Relaxed structures: I-42d AgGaSe2(101) on I4/mmm Ba2HfS4(110)

3 cells of AgGaSe2(101) on 2 of Ba2HfS4(110), with [11-1] along [1-10]; the film is strained by +2.0% and −4.1% in the plane and +1.7% along its normal. The learned potential PET-MAD placed the film on the substrate, for up to three pairs of terminations. DFT then relaxed up to 6 Å on each side of the interface, with the rest of the substrate held and the rest of the film rigid, and the same atoms of each slab alone.

The interface (30 Ag, 28 Ba, 30 Ga, 14 Hf, 56 S and 60 Se atoms), relaxed in r2SCAN+rVV10:
218
Lattice="6.9609 0 0 0 15.7373 0 0 0 64" pbc="T T F"
S 4.842 0.003 6.841
S 1.361 7.871 6.841
Hf 3.218 7.863 8.303
Hf 6.698 15.732 8.303
S 0.206 2.449 8.383
S 3.692 5.415 8.367
S 3.687 10.317 8.383
S 0.212 13.283 8.367
Ba 3.598 2.325 8.573
Ba 0.119 5.538 8.575
Ba 0.118 10.194 8.573
Ba 3.599 13.407 8.575
S 1.915 -0.001 9.893
S 5.396 7.867 9.893
S 1.929 7.857 10.289
S 5.41 15.726 10.289
Hf 6.914 7.864 11.795
Hf 3.433 15.732 11.795
Ba 0.073 2.216 11.871
S 3.504 2.57 11.853
S 0.015 5.291 11.861
Ba 3.56 5.645 11.876
Ba 3.554 10.085 11.871
S 0.023 10.439 11.853
S 3.495 13.16 11.861
Ba 0.08 13.513 11.876
S 1.74 0 13.571
S 5.221 0 13.571
S 1.74 7.869 13.571
S 5.221 7.869 13.571
Hf 0 0 15.311
Ba 3.481 2.238 15.311
S 0 2.557 15.311
S 3.481 5.312 15.311
Ba 0 5.631 15.311
Hf 3.481 7.869 15.311
Ba 0 10.107 15.311
S 3.481 10.425 15.311
S 0 13.181 15.311
Ba 3.481 13.499 15.311
S 1.74 0 17.052
S 5.221 0 17.052
S 1.74 7.869 17.052
S 5.221 7.869 17.052
Hf 3.481 0 18.792
Ba 0 2.238 18.792
S 3.481 2.557 18.792
S 0 5.312 18.792
Ba 3.481 5.631 18.792
Hf 0 7.869 18.792
Ba 3.481 10.107 18.792
S 0 10.425 18.792
S 3.481 13.181 18.792
Ba 0 13.499 18.792
S 1.74 0 20.532
S 5.221 0 20.532
S 1.74 7.869 20.532
S 5.221 7.869 20.532
Hf 0 0 22.272
Ba 3.481 2.238 22.272
S 0 2.557 22.272
S 3.481 5.312 22.272
Ba 0 5.631 22.272
Hf 3.481 7.869 22.272
Ba 0 10.107 22.272
S 3.481 10.425 22.272
S 0 13.181 22.272
Ba 3.481 13.499 22.272
S 1.74 0 24.012
S 5.221 0 24.012
S 1.74 7.869 24.012
S 5.221 7.869 24.012
Ba 3.527 5.618 25.526
S 6.884 5.277 25.578
Ba 3.43 10.093 25.598
Ba 0.097 2.241 25.687
S 3.446 2.588 25.705
S 6.951 10.346 25.665
S 3.521 13.186 25.682
Ba 0.013 13.526 25.665
Hf 6.939 7.747 25.831
Hf 3.491 15.726 25.792
S 5.386 0.141 27.361
S 1.872 7.566 27.428
S 2.012 15.716 27.722
S 5.281 7.656 27.758
Ba 6.675 10.426 28.713
S 3.476 10.524 28.689
S 6.886 13.326 28.848
S 0.345 2.531 28.891
Ba 3.596 2.434 29.104
Hf 6.922 0.062 29.222
Ba 3.565 13.51 29.212
Hf 3.289 8.186 29.358
Ba 0.107 5.635 29.537
S 3.39 5.598 30.072
S 1.085 8.525 30.424
S 4.984 0.192 30.733
Se 5.809 3.704 31.746
Se 4.196 9.149 31.836
Se 1.424 14.818 31.798
Ga 3.688 4.645 32.215
Ga 1.813 9.125 32.508
Ga 6.043 14.906 32.477
Se 2.377 2.603 32.559
Se 4.843 12.804 32.609
Se 0.489 7.277 33.357
Ga 2.614 13.303 33.398
Ga 0.144 2.734 33.499
Ga 5.228 7.997 33.688
Se 1.357 11.2 33.718
Se 3.812 6.095 34.065
Se 5.984 0.725 34.274
Ag 3.438 1.395 34.624
Ag 5.898 11.668 34.806
Ag 1.631 5.946 35.404
Se 2.587 14.634 35.44
Se 0.021 4.012 35.566
Se 4.741 9.418 35.574
Ag 2.14 10.126 36.021
Ag 4.519 4.774 36.168
Ag 0.173 15.167 36.242
Se 3.402 2.617 37.029
Se 1.082 7.863 37.029
Se 5.722 13.109 37.029
Ga 1.105 3.152 37.519
Ga 5.746 8.398 37.519
Ga 3.426 13.644 37.519
Se 6.824 1.188 38.193
Se 4.504 6.434 38.193
Se 2.184 11.68 38.193
Ga 4.535 1.551 38.869
Ga 2.215 6.797 38.869
Ga 6.855 12.043 38.869
Se 1.087 4.719 39.35
Se 5.727 9.965 39.35
Se 3.407 15.21 39.35
Ag 5.618 5.181 40.217
Ag 3.297 10.427 40.217
Ag 0.977 15.672 40.217
Se 4.453 2.92 40.859
Se 2.133 8.165 40.859
Se 6.774 13.411 40.859
Ag 1.995 3.553 41.518
Ag 6.636 8.799 41.518
Ag 4.316 14.044 41.518
Se 0.738 1.413 42.367
Se 5.378 6.658 42.367
Se 3.058 11.904 42.367
Ga 5.402 1.947 42.856
Ga 3.082 7.193 42.856
Ga 0.761 12.439 42.856
Se 1.84 5.229 43.53
Se 6.48 10.475 43.53
Se 4.16 15.721 43.53
Ga 1.871 0.346 44.206
Ga 6.511 5.592 44.206
Ga 4.191 10.838 44.206
Se 5.383 3.514 44.687
Se 3.063 8.76 44.687
Se 0.743 14.006 44.687
Ag 2.954 3.976 45.554
Ag 0.633 9.222 45.554
Ag 5.274 14.467 45.554
Se 1.789 1.715 46.196
Se 6.429 6.961 46.196
Se 4.109 12.206 46.196
Ag 6.292 2.348 46.855
Ag 3.971 7.594 46.855
Ag 1.651 12.84 46.855
Se 5.034 0.208 47.703
Se 2.714 5.454 47.703
Se 0.394 10.699 47.703
Ga 2.737 0.743 48.193
Ga 0.417 5.988 48.193
Ga 5.058 11.234 48.193
Se 6.136 4.024 48.867
Se 3.816 9.27 48.867
Se 1.496 14.516 48.867
Ga 3.847 4.387 49.543
Ga 1.527 9.633 49.543
Ga 6.167 14.879 49.543
Se 2.719 2.309 50.024
Se 0.399 7.555 50.024
Se 5.039 12.801 50.024
Ag 0.289 2.771 50.891
Ag 4.93 8.017 50.891
Ag 2.609 13.263 50.891
Se 6.085 0.51 51.533
Se 3.765 5.756 51.533
Se 1.445 11.002 51.533
Ag 3.627 1.143 52.192
Ag 1.307 6.389 52.192
Ag 5.948 11.635 52.192
Se 0.072 4.253 53.048
Se 4.713 9.498 53.048
Se 2.392 14.744 53.048
Ga 4.745 4.804 53.524
Ga 2.425 10.05 53.524
Ga 0.104 15.296 53.524
Se 3.472 2.838 54.174
Se 1.151 8.084 54.174
Se 5.792 13.329 54.174
Ga 1.202 3.265 54.969
Ga 5.843 8.511 54.969
Ga 3.523 13.757 54.969
Se 6.864 1.194 55.303
Se 4.544 6.44 55.303
Se 2.223 11.685 55.303
Ag 4.237 1.067 55.883
Ag 1.917 6.312 55.883
Ag 6.558 11.558 55.883
Ag 1.646 0.029 56.6
Ag 6.287 5.275 56.6
Ag 3.967 10.52 56.6
Se 1.431 4.144 57.169
Se 6.071 9.39 57.169
Se 3.751 14.636 57.169

The strained slab of I-42d AgGaSe2(101) alone (30 Ag, 30 Ga and 60 Se atoms), relaxed in r2SCAN+rVV10:
120
Lattice="6.9609 0 0 0 15.7373 0 0 0 40.32" pbc="T T F"
Se 5.951 3.885 7.47
Se 3.631 9.131 7.47
Se 1.311 14.377 7.469
Se 2.396 2.318 8.286
Se 0.076 7.564 8.286
Se 4.717 12.81 8.286
Ga 3.927 4.091 8.576
Ga 1.607 9.336 8.575
Ga 6.248 14.582 8.575
Ga 0.211 2.788 9.184
Ga 4.851 8.034 9.184
Ga 2.532 13.279 9.183
Se 5.886 0.785 9.845
Se 3.566 6.03 9.846
Se 1.246 11.276 9.846
Ag 3.346 1.273 10.474
Ag 1.026 6.519 10.473
Ag 5.667 11.765 10.473
Se 0.155 4.132 11.209
Se 4.796 9.377 11.208
Se 2.475 14.623 11.209
Ag 4.659 4.766 11.859
Ag 2.339 10.012 11.859
Ag 0.018 15.258 11.858
Se 3.38 2.638 12.722
Se 1.06 7.884 12.722
Se 5.7 13.13 12.722
Ga 1.083 3.173 13.212
Ga 5.724 8.419 13.212
Ga 3.404 13.665 13.212
Se 6.802 1.209 13.886
Se 4.482 6.455 13.886
Se 2.162 11.701 13.886
Ga 4.513 1.572 14.562
Ga 2.193 6.818 14.562
Ga 6.833 12.064 14.562
Se 1.065 4.74 15.043
Se 5.705 9.986 15.043
Se 3.385 15.232 15.043
Ag 5.596 5.202 15.909
Ag 3.276 10.448 15.909
Ag 0.955 15.693 15.909
Se 4.431 2.941 16.551
Se 2.111 8.186 16.551
Se 6.752 13.432 16.551
Ag 1.973 3.574 17.211
Ag 6.614 8.82 17.211
Ag 4.293 14.066 17.211
Se 0.716 1.434 18.059
Se 5.356 6.679 18.059
Se 3.036 11.925 18.059
Ga 5.38 1.968 18.549
Ga 3.059 7.214 18.549
Ga 0.739 12.46 18.549
Se 4.138 0.004 19.223
Se 1.818 5.25 19.223
Se 6.458 10.496 19.223
Ga 1.849 0.367 19.898
Ga 6.489 5.613 19.898
Ga 4.169 10.859 19.898
Se 5.361 3.535 20.38
Se 3.041 8.781 20.38
Se 0.721 14.027 20.38
Ag 2.932 3.997 21.247
Ag 0.611 9.243 21.247
Ag 5.252 14.489 21.247
Se 1.767 1.736 21.888
Se 6.407 6.982 21.888
Se 4.087 12.227 21.888
Ag 6.27 2.369 22.547
Ag 3.949 7.615 22.547
Ag 1.629 12.861 22.547
Se 5.012 0.229 23.396
Se 2.692 5.475 23.396
Se 0.371 10.72 23.396
Ga 2.715 0.764 23.886
Ga 0.395 6.01 23.886
Ga 5.036 11.255 23.886
Se 6.114 4.046 24.56
Se 3.794 9.291 24.56
Se 1.474 14.537 24.56
Ga 3.825 4.408 25.235
Ga 1.505 9.654 25.235
Ga 6.145 14.9 25.235
Se 2.697 2.331 25.717
Se 0.377 7.576 25.717
Se 5.017 12.822 25.717
Ag 0.267 2.792 26.583
Ag 4.908 8.038 26.583
Ag 2.587 13.284 26.583
Se 6.063 0.531 27.225
Se 3.743 5.777 27.225
Se 1.423 11.023 27.225
Ag 3.605 1.165 27.884
Ag 1.285 6.41 27.884
Ag 5.926 11.656 27.884
Se 0.05 4.274 28.741
Se 4.691 9.519 28.741
Se 2.37 14.765 28.741
Ga 4.723 4.825 29.217
Ga 2.402 10.071 29.217
Ga 0.082 15.317 29.217
Se 3.45 2.859 29.867
Se 1.129 8.105 29.867
Se 5.77 13.35 29.867
Ga 1.18 3.287 30.661
Ga 5.821 8.532 30.661
Ga 3.501 13.778 30.661
Se 6.842 1.215 30.995
Se 4.522 6.461 30.995
Se 2.201 11.707 30.995
Ag 4.215 1.088 31.576
Ag 1.895 6.334 31.576
Ag 6.536 11.579 31.576
Ag 1.624 0.05 32.292
Ag 6.265 5.296 32.292
Ag 3.945 10.541 32.292
Se 1.409 4.165 32.862
Se 6.049 9.411 32.862
Se 3.729 14.657 32.862

The interface (30 Ag, 28 Ba, 30 Ga, 14 Hf, 56 S and 60 Se atoms), relaxed in r2SCAN+rVV10:
218
Lattice="6.9609 0 0 0 15.7373 0 0 0 64" pbc="T T F"
S 4.842 0.003 6.834
S 1.361 7.871 6.834
Hf 3.218 7.863 8.296
Hf 6.698 15.732 8.296
S 0.206 2.449 8.376
S 3.692 5.415 8.36
S 3.687 10.317 8.376
S 0.212 13.283 8.36
Ba 3.598 2.325 8.566
Ba 0.119 5.538 8.568
Ba 0.118 10.194 8.566
Ba 3.599 13.407 8.568
S 1.915 -0.001 9.886
S 5.396 7.867 9.886
S 1.929 7.857 10.281
S 5.41 15.726 10.281
S 3.504 2.57 11.846
Hf 6.914 7.864 11.788
S 0.023 10.439 11.846
Hf 3.433 15.732 11.788
Ba 0.073 2.216 11.864
S 0.015 5.291 11.854
Ba 3.56 5.645 11.869
Ba 3.554 10.085 11.864
S 3.495 13.16 11.854
Ba 0.08 13.513 11.869
S 1.74 0 13.564
S 5.221 0 13.564
S 1.74 7.869 13.564
S 5.221 7.869 13.564
Hf 0 0 15.304
Ba 3.481 2.238 15.304
S 0 2.557 15.304
S 3.481 5.312 15.304
Ba 0 5.631 15.304
Hf 3.481 7.869 15.304
Ba 0 10.107 15.304
S 3.481 10.425 15.304
S 0 13.181 15.304
Ba 3.481 13.499 15.304
S 1.74 0 17.044
S 5.221 0 17.044
S 1.74 7.869 17.044
S 5.221 7.869 17.044
Hf 3.481 0 18.785
Ba 0 2.238 18.785
S 3.481 2.557 18.785
S 0 5.312 18.785
Ba 3.481 5.631 18.785
Hf 0 7.869 18.785
Ba 3.481 10.107 18.785
S 0 10.425 18.785
S 3.481 13.181 18.785
Ba 0 13.499 18.785
S 1.74 0 20.525
S 5.221 0 20.525
S 1.74 7.869 20.525
S 5.221 7.869 20.525
Hf 0 0 22.265
Ba 3.481 2.238 22.265
S 0 2.557 22.265
S 3.481 5.312 22.265
Ba 0 5.631 22.265
Hf 3.481 7.869 22.265
Ba 0 10.107 22.265
S 3.481 10.425 22.265
S 0 13.181 22.265
Ba 3.481 13.499 22.265
S 1.74 0 24.005
S 5.221 0 24.005
S 1.74 7.869 24.005
S 5.221 7.869 24.005
Ba 3.486 5.632 25.626
Ba 0.073 2.207 25.671
S 3.483 2.56 25.688
S 6.953 5.311 25.685
Hf 6.909 7.885 25.749
Ba 3.547 10.122 25.697
S 6.926 10.456 25.66
Ba 0.053 13.548 25.693
Hf 3.531 0.01 25.835
S 3.492 13.182 25.768
S 1.836 7.947 27.299
S 5.427 0.037 27.403
S 1.903 0.016 27.692
S 5.364 7.905 27.667
S 3.483 5.363 28.749
Ba 0.038 5.532 28.929
Ba 3.619 2.361 28.993
Ba 0.133 10.16 29.009
S 0.109 13.243 29.084
Ba 3.579 13.425 29.075
S 0.175 2.534 29.153
Hf 3.255 7.803 29.177
S 3.547 10.297 29.198
Hf 0.024 0.01 29.495
S 4.865 0.091 30.621
S 1.375 7.677 30.735
Ag 0.719 2.439 31.615
Ag 6.623 13.085 31.558
Se 1.698 15.704 31.679
Se 4.843 5.182 31.95
Ag 3.442 7.277 32.144
Se 6.464 10.55 32.067
Ag 0.159 6.38 32.576
Ag 5.038 1.21 32.72
Ag 1.76 11.239 32.986
Se 1.391 4.082 33.494
Se 3.485 9.338 33.7
Se 5.84 14.466 33.666
Ga 3.768 4.599 33.977
Ga 1.158 15.088 33.984
Ga 5.819 9.818 34.197
Se 2.498 13.131 34.604
Se 4.894 2.603 34.789
Se 0.066 7.798 34.803
Ga 0.261 3.006 35.366
Ga 2.355 8.17 35.456
Ga 4.761 13.384 35.475
Se 1.295 0.882 35.847
Se 3.513 6.088 35.873
Se 5.944 11.377 36.006
Ag 1.488 11.893 36.685
Ag 3.695 1.335 36.769
Ag 5.9 6.535 36.819
Se 0.2 4.315 37.414
Se 2.52 9.561 37.414
Se 4.84 14.806 37.414
Ag 2.658 4.948 38.073
Ag 4.978 10.194 38.073
Ag 0.337 15.44 38.073
Se 3.915 2.808 38.922
Se 6.236 8.054 38.922
Se 1.595 13.299 38.922
Ga 6.212 3.343 39.412
Ga 1.571 8.588 39.412
Ga 3.892 13.834 39.412
Se 0.493 1.379 40.086
Se 2.813 6.625 40.086
Se 5.133 11.87 40.086
Ga 2.782 1.742 40.761
Ga 5.102 6.987 40.761
Ga 0.462 12.233 40.761
Se 6.23 4.91 41.243
Se 1.59 10.155 41.243
Se 3.91 15.401 41.243
Ag 6.34 0.126 42.109
Ag 1.699 5.371 42.109
Ag 4.02 10.617 42.109
Se 2.864 3.11 42.751
Se 5.184 8.356 42.751
Se 0.544 13.602 42.751
Ag 5.322 3.744 43.41
Ag 0.681 8.989 43.41
Ag 3.002 14.235 43.41
Se 6.58 1.603 44.259
Se 1.939 6.849 44.259
Se 4.259 12.095 44.259
Ga 1.915 2.138 44.748
Ga 4.236 7.384 44.748
Ga 6.556 12.63 44.748
Se 3.157 0.174 45.423
Se 5.477 5.42 45.423
Se 0.837 10.666 45.423
Ga 5.446 0.537 46.098
Ga 0.806 5.783 46.098
Ga 3.126 11.028 46.098
Se 1.934 3.705 46.58
Se 4.254 8.951 46.58
Se 6.574 14.196 46.58
Ag 4.364 4.167 47.446
Ag 6.684 9.412 47.446
Ag 2.043 14.658 47.446
Se 5.528 1.905 48.088
Se 0.888 7.151 48.088
Se 3.208 12.397 48.088
Ag 1.025 2.539 48.747
Ag 3.346 7.785 48.747
Ag 5.666 13.03 48.747
Se 2.283 0.398 49.596
Se 4.603 5.644 49.596
Se 6.924 10.89 49.596
Ga 4.58 0.933 50.086
Ga 6.9 6.179 50.086
Ga 2.259 11.425 50.086
Se 1.181 4.215 50.76
Se 3.501 9.461 50.76
Se 5.822 14.707 50.76
Ga 3.47 4.578 51.435
Ga 5.79 9.824 51.435
Ga 1.15 15.069 51.435
Se 4.598 2.5 51.917
Se 6.919 7.746 51.917
Se 2.278 12.992 51.917
Ag 0.082 2.893 52.778
Ag 2.402 8.138 52.778
Ag 4.722 13.384 52.778
Se 1.266 0.663 53.438
Se 3.586 5.909 53.438
Se 5.906 11.155 53.438
Ag 3.632 1.595 54.187
Ag 5.952 6.841 54.187
Ag 1.312 12.087 54.187
Se 0.276 4.593 54.771
Se 2.597 9.839 54.771
Se 4.917 15.085 54.771
Ga 2.61 4.977 55.472
Ga 4.93 10.223 55.472
Ga 0.289 15.469 55.472
Ga 6.043 3.034 56.067
Ga 1.402 8.28 56.067
Ga 3.722 13.525 56.067
Se 3.7 3.017 56.381
Se 6.021 8.263 56.381
Se 1.38 13.509 56.381
Se 0.291 1.393 57.178
Se 2.611 6.639 57.178
Se 4.932 11.885 57.178

The strained slab of I-42d AgGaSe2(101) alone (30 Ag, 30 Ga and 60 Se atoms), relaxed in r2SCAN+rVV10:
120
Lattice="6.9609 0 0 0 15.7373 0 0 0 38.4" pbc="T T F"
Se 4.429 5.013 6.517
Se 6.75 10.258 6.517
Se 2.11 15.505 6.516
Ag 1.535 2.096 7.049
Ag 3.853 7.341 7.05
Ag 6.174 12.586 7.048
Ag 4.046 0.869 7.802
Ag 6.366 6.115 7.8
Ag 1.726 11.361 7.799
Se 1.191 4.17 8.338
Se 3.513 9.416 8.338
Se 5.833 14.661 8.336
Ga 3.587 4.599 8.697
Ga 5.909 9.845 8.696
Ga 1.268 15.091 8.695
Se 4.754 2.625 9.533
Se 0.115 7.87 9.531
Se 2.436 13.116 9.53
Ga 0.119 2.959 10.14
Ga 2.441 8.205 10.139
Ga 4.762 13.45 10.139
Se 1.224 0.873 10.598
Se 3.546 6.12 10.599
Se 5.867 11.366 10.599
Ag 3.625 1.312 11.522
Ag 5.948 6.559 11.521
Ag 1.31 11.806 11.519
Se 0.208 4.327 12.133
Se 2.529 9.572 12.133
Se 4.849 14.818 12.133
Ag 2.666 4.96 12.792
Ag 4.987 10.206 12.792
Ag 0.346 15.451 12.792
Se 3.924 2.82 13.641
Se 6.244 8.065 13.641
Se 1.604 13.311 13.641
Ga 6.221 3.354 14.13
Ga 1.58 8.6 14.13
Ga 3.9 13.846 14.13
Se 0.501 1.39 14.805
Se 2.822 6.636 14.805
Se 5.142 11.882 14.805
Ga 2.791 1.753 15.48
Ga 5.111 6.999 15.48
Ga 0.47 12.245 15.48
Se 6.239 4.921 15.961
Se 1.598 10.167 15.961
Se 3.919 15.413 15.961
Ag 6.348 0.137 16.828
Ag 1.708 5.383 16.828
Ag 4.028 10.629 16.828
Se 2.873 3.122 17.47
Se 5.193 8.368 17.47
Se 0.552 13.613 17.47
Ag 5.331 3.755 18.129
Ag 0.69 9.001 18.129
Ag 3.01 14.247 18.129
Se 6.588 1.615 18.978
Se 1.948 6.861 18.978
Se 4.268 12.106 18.978
Ga 1.924 2.15 19.467
Ga 4.244 7.395 19.467
Ga 6.565 12.641 19.467
Se 3.166 0.186 20.142
Se 5.486 5.431 20.142
Se 0.846 10.677 20.142
Ga 5.455 0.549 20.817
Ga 0.814 5.794 20.817
Ga 3.135 11.04 20.817
Se 1.942 3.716 21.299
Se 4.263 8.962 21.299
Se 6.583 14.208 21.299
Ag 4.372 4.178 22.165
Ag 6.693 9.424 22.165
Ag 2.052 14.67 22.165
Se 5.537 1.917 22.807
Se 0.896 7.163 22.807
Se 3.217 12.409 22.807
Ag 1.034 2.55 23.466
Ag 3.354 7.796 23.466
Ag 5.675 13.042 23.466
Se 2.292 0.41 24.315
Se 4.612 5.656 24.315
Se 6.932 10.902 24.315
Ga 4.588 0.945 24.804
Ga 6.909 6.191 24.804
Ga 2.268 11.436 24.804
Se 1.19 4.227 25.479
Se 3.51 9.473 25.479
Se 5.83 14.718 25.479
Ga 3.479 4.59 26.154
Ga 5.799 9.835 26.154
Ga 1.159 15.081 26.154
Se 4.607 2.512 26.636
Se 6.927 7.758 26.636
Se 2.287 13.003 26.636
Ag 0.09 2.904 27.497
Ag 2.411 8.15 27.497
Ag 4.731 13.396 27.497
Se 1.274 0.675 28.157
Se 3.595 5.921 28.157
Se 5.915 11.167 28.157
Ag 3.641 1.607 28.906
Ag 5.961 6.853 28.906
Ag 1.32 12.098 28.906
Se 0.285 4.604 29.49
Se 2.605 9.85 29.49
Se 4.926 15.096 29.49
Ga 2.618 4.989 30.191
Ga 4.939 10.235 30.191
Ga 0.298 15.48 30.191
Ga 6.051 3.046 30.786
Ga 1.411 8.291 30.786
Ga 3.731 13.537 30.786
Se 3.709 3.029 31.099
Se 6.029 8.275 31.099
Se 1.389 13.52 31.099
Se 0.3 1.405 31.896
Se 2.62 6.651 31.896
Se 4.941 11.896 31.896
